Relaxed surfaces of Mo2SiAl2Ge (P4mm)

Miller indices refer to the conventional cell with roughly a = 3.2 Å, c = 8.4 Å. A slab's termination, or an adsorbate's site, needn't be the most stable one. Unless it was free, the lattice is the bulk crystal's, which may come from another functional.

A (001) slab (4 Al, 2 Ge, 4 Mo and 2 Si atoms), relaxed in r2SCAN with the first 4 atoms held:
12
Lattice="3.2322 0 0 0 3.2322 0 0 0 29.9208" pbc="T T F"
Mo 1.616 1.616 12.9
Ge 0 0 14.221
Al 1.616 1.616 15.7
Mo 0 0 17.161
Al 1.616 1.616 7.516
Mo 0 0 8.796
Si 1.616 1.616 10.098
Al 0 0 11.465
Si 1.616 1.616 18.407
Al 0 0 19.778
Mo 1.616 1.616 21.255
Ge 0 0 22.399
